Cs3TaTe2Po2 (Fmm2)

Cs3TaTe2Po2 was modelled from Rb3TaSe2Po2 (Fmm2; itself a constructed crystal) by replacing Rb by Cs, then replacing Se by Te.

Our DFT code relaxed the cell in HSE06, with our DFT code's soft PAW datasets, plane waves to 600 eV, Gaussian smearing of 0.02 eV. That geometry also served for PBEsol+SOC (VASP). A copy was also relaxed with r2SCAN (our DFT code).

Computing times, on virtual CPUs of a shared AMD EPYC server
Method | k-points | One run
HSE06 (our DFT code) | 4×4×4 | 2.3 min on 8 CPUs
r2SCAN (our DFT code) | 4×4×4 | 2.5 min on 1 CPU
PBEsol+SOC (VASP) | 4×4×4 | not given
r2SCAN+rVV10 (our DFT code) | 4×4×4 | 48 s on 2 CPUs
mBEEF (VASP) | 4×4×4 | not given
revM06 (VASP) | 2×2×2 | not given
One run is the wall time to compute the 8-atom cell from scratch, at fixed geometry with those k-points, plus any analysis of its bands, orbitals and charges, which differs between methods. Semilocal runs correct the energies, forces and stresses of revM06 (VASP) for a coarse k-mesh, and a single run's time leaves them out.

Spin-orbit coupling splits the 6p bands of Po by 2 eV or more, so the gaps, masses and densities of states of a method without it are rough.

data_Cs3TaTe2Po2
_symmetry_space_group_name_H-M 'Fmm2'
_symmetry_Int_Tables_number 42
_cell_length_a 11.839
_cell_length_b 14.512
_cell_length_c 9.565
_cell_angle_alpha 90
_cell_angle_beta 90
_cell_angle_gamma 90
loop_
_atom_site_label
_atom_site_fract_x
_atom_site_fract_y
_atom_site_fract_z
Te1 0.3231 0 0.171
Cs1 0 0 0.0087
Cs2 0.25 0.25 0.0974
Ta1 0 0 0.5107
Po1 0 0.1562 0.3547

Ta has 2 Po at 2.71 and 2 Te at 2.60 Å.

At 0 K, HSE06 finds no imaginary vibration at the zone centre, though PBEsol in our DFT code finds almost no stiffness against one strain.

Property | HSE06 | r2SCAN | PBEsol+SOC
Band gap (eV) | 2.15 | 1.75 | 1.11
Formation energy (eV/atom) | −0.844 | −0.902 | n/a
Volume per atom (Å³) | 51.35 | 50.86 | n/a
Harmonic-mean electron mass (m_e) | n/a | 0.921 | n/a
Harmonic-mean hole mass (m_e) | n/a | 1.06 | n/a
Highest TO phonon at Γ (cm⁻¹) | 220 | 218 | n/a

In HSE06 the gap is direct. revM06 typically makes a semiconductor's gap 1.3 eV too wide. The hybrid revM06 in the program VASP disagrees on the band gap, giving 3.51 eV.